Relaxed surfaces of Ni5Zn2Si (Cmmm)

Miller indices refer to the conventional cell with roughly a = 7.5 Å, b = 6.5 Å, c = 3.7 Å. A slab's termination, or an adsorbate's site, needn't be the most stable one. Unless it was free, the lattice is the bulk crystal's, which may come from another functional.

A (221) slab (30 Ni, 6 Si and 12 Zn atoms), relaxed in r2SCAN:
48
Lattice="4.9123 0 0 0.7578 8.8608 0 0 0 24.4171" pbc="T T F"
Zn 3.73 4.013 6.861
Si 2.1 1.688 7.14
Zn 1.341 8.283 7.079
Ni 3.808 8.472 7.15
Ni 4.591 1.729 7.167
Ni 5.011 6.168 7.199
Ni 1.237 3.84 7.309
Ni 2.524 6.09 7.312
Ni 3.006 2.74 9.005
Ni 4.513 4.842 9.122
Zn 3.694 7.141 9.119
Ni 1.688 0.409 9.162
Ni 4.178 0.425 9.154
Si 2.069 4.836 9.179
Zn 0.527 2.561 9.295
Ni 1.199 7.013 9.301
Zn 2.906 1.398 11.041
Ni 2.954 5.828 11.061
Ni 1.721 3.54 11.212
Ni 4.176 3.537 11.182
Si 2.092 7.962 11.199
Ni 4.559 7.982 11.223
Ni 0.431 1.223 11.343
Zn 5.386 5.676 11.283
Ni 2.208 0.105 13.074
Zn 2.923 4.512 13.134
Si 1.305 2.227 13.218
Ni 3.75 2.206 13.194
Ni 1.676 6.648 13.205
Ni 4.133 6.651 13.235
Ni 0.443 4.361 13.357
Zn 5.403 8.791 13.376
Ni 2.198 3.175 15.116
Zn 2.87 7.628 15.122
Si 1.328 5.353 15.238
Ni 0.951 0.919 15.255
Ni 3.373 0.903 15.263
Zn 4.615 3.047 15.298
Ni 3.796 5.346 15.295
Ni 5.303 7.449 15.412
Ni 0.873 4.099 17.105
Ni 2.159 6.349 17.108
Ni 3.298 4.021 17.218
Ni 4.501 1.716 17.267
Zn 2.056 1.906 17.338
Si 1.297 8.501 17.277
Ni 3.718 8.46 17.25
Zn 4.579 6.176 17.556

A (100) slab (15 Ni, 3 Si and 6 Zn atoms), relaxed in r2SCAN with the first 8 atoms held:
24
Lattice="3.7066 0 0 0 6.3888 0 0 0 23.5303" pbc="T T F"
Si 0 0 10.722
Ni 1.853 1.373 10.722
Ni 0 3.194 10.722
Ni 1.853 5.016 10.722
Zn 1.853 3.194 12.367
Ni 0 1.597 12.588
Ni 0 4.792 12.588
Zn 1.853 0 12.808
Ni 0 0 6.985
Si 0 3.194 7
Ni 1.853 1.881 7.067
Ni 1.853 4.508 7.067
Zn 1.853 0 8.598
Ni 0 1.564 8.856
Ni 0 4.825 8.856
Zn 1.853 3.194 9.11
Si 0 3.194 14.347
Ni 0 0 14.526
Ni 1.853 1.799 14.45
Ni 1.853 4.59 14.45
Ni 0 1.785 16.125
Ni 0 4.604 16.125
Zn 1.853 0 16.198
Zn 1.853 3.194 16.738

A (110) slab (30 Ni, 6 Si and 12 Zn atoms), relaxed in r2SCAN:
48
Lattice="4.9123 0 0 0 7.4133 0 0 0 28.5405" pbc="T T F"
Ni 4.812 0 7.205
Ni 2.374 0 7.408
Zn 1.199 2.006 7.945
Zn 1.199 5.408 7.945
Ni 3.71 1.829 8.434
Ni 3.71 5.585 8.434
Ni 0.458 0 9.413
Ni 0.311 3.707 9.395
Si 2.811 3.707 9.373
Si 2.875 0 9.556
Ni 1.929 1.885 10.448
Ni 1.929 5.528 10.448
Zn 4.419 1.836 10.79
Zn 4.419 5.577 10.79
Ni 0.765 0 11.833
Ni 0.745 3.707 11.829
Ni 3.214 3.707 11.819
Ni 3.207 0 11.893
Zn 2 1.872 12.907
Zn 2 5.542 12.907
Ni 4.484 1.841 13.237
Ni 4.484 5.572 13.237
Si 3.582 3.707 14.232
Ni 1.163 0 14.263
Si 3.604 0 14.309
Ni 1.11 3.707 14.278
Ni 2.702 1.865 15.304
Ni 2.702 5.548 15.304
Zn 0.273 1.835 15.634
Zn 0.273 5.578 15.634
Ni 3.979 3.707 16.647
Ni 1.528 0 16.711
Ni 3.972 0 16.721
Ni 1.509 3.707 16.708
Zn 2.767 1.87 17.75
Zn 2.767 5.543 17.75
Ni 0.345 1.821 18.092
Ni 0.345 5.592 18.092
Si 4.311 3.707 18.985
Ni 1.963 0 19.145
Ni 1.815 3.707 19.128
Si 4.375 0 19.168
Ni 3.475 1.878 20.106
Ni 3.475 5.535 20.106
Zn 1.075 1.701 20.596
Zn 1.075 5.712 20.596
Ni 4.812 3.707 21.132
Ni 2.373 3.707 21.336

A (310) slab (50 Ni, 10 Si and 20 Zn atoms), relaxed in r2SCAN:
80
Lattice="7.4133 0 0 0 10.2842 0 0 0 25.5716" pbc="T T F"
Ni 0 9.799 7.11
Ni 0 5.273 7.234
Zn 1.827 3.68 7.727
Zn 5.586 3.68 7.727
Ni 1.916 8.497 7.81
Ni 5.497 8.497 7.81
Si 0 7.378 8.057
Zn 1.928 0.572 8.302
Zn 5.485 0.572 8.302
Ni 0 1.959 8.305
Si 3.707 7.173 8.273
Ni 3.707 2.17 8.412
Ni 1.807 6.044 8.639
Ni 5.606 6.044 8.639
Ni 3.707 4.447 9.123
Ni 0 4.216 9.291
Ni 3.707 9.53 9.276
Ni 0 9.552 9.389
Ni 1.858 2.603 9.964
Ni 5.555 2.603 9.964
Zn 1.848 8.046 10.149
Zn 5.566 8.046 10.149
Si 3.707 1.295 10.514
Si 0 1.375 10.512
Ni 0 6.459 10.477
Ni 3.707 6.479 10.549
Zn 1.854 4.913 10.791
Zn 5.56 4.913 10.791
Ni 1.838 0.071 10.965
Ni 5.575 0.071 10.965
Ni 0 3.512 11.628
Ni 3.707 3.535 11.55
Ni 3.707 8.686 11.615
Ni 0 8.617 11.662
Ni 1.88 6.948 12.328
Ni 5.533 6.948 12.328
Zn 1.86 2.118 12.409
Zn 5.553 2.118 12.409
Ni 0 0.537 12.773
Ni 3.707 0.549 12.798
Si 3.707 5.638 12.821
Si 0 5.732 12.75
Ni 1.827 4.422 13.243
Ni 5.586 4.422 13.243
Zn 1.846 9.253 13.163
Zn 5.567 9.253 13.163
Ni 3.707 2.753 13.91
Ni 3.707 7.858 13.943
Ni 0 2.684 13.956
Ni 0 7.835 14.022
Ni 1.868 1.015 14.607
Ni 5.545 1.015 14.607
Zn 1.853 6.457 14.78
Zn 5.56 6.457 14.78
Ni 0 4.891 15.023
Ni 3.707 4.911 15.094
Si 3.707 9.995 15.059
Si 0 10.075 15.057
Zn 1.859 3.324 15.422
Zn 5.554 3.324 15.422
Ni 1.848 8.767 15.608
Ni 5.565 8.767 15.608
Ni 3.707 1.818 16.183
Ni 0 1.84 16.296
Ni 3.707 7.154 16.281
Ni 0 6.923 16.448
Ni 1.9 5.326 16.933
Ni 5.514 5.326 16.933
Ni 0 9.201 17.159
Zn 1.779 0.514 17.27
Zn 5.635 0.514 17.27
Si 0 4.197 17.299
Ni 3.707 9.411 17.266
Si 3.707 3.992 17.514
Ni 1.79 2.873 17.761
Ni 5.623 2.873 17.761
Zn 1.879 7.69 17.845
Zn 5.534 7.69 17.845
Ni 3.707 6.097 18.337
Ni 3.707 1.571 18.461
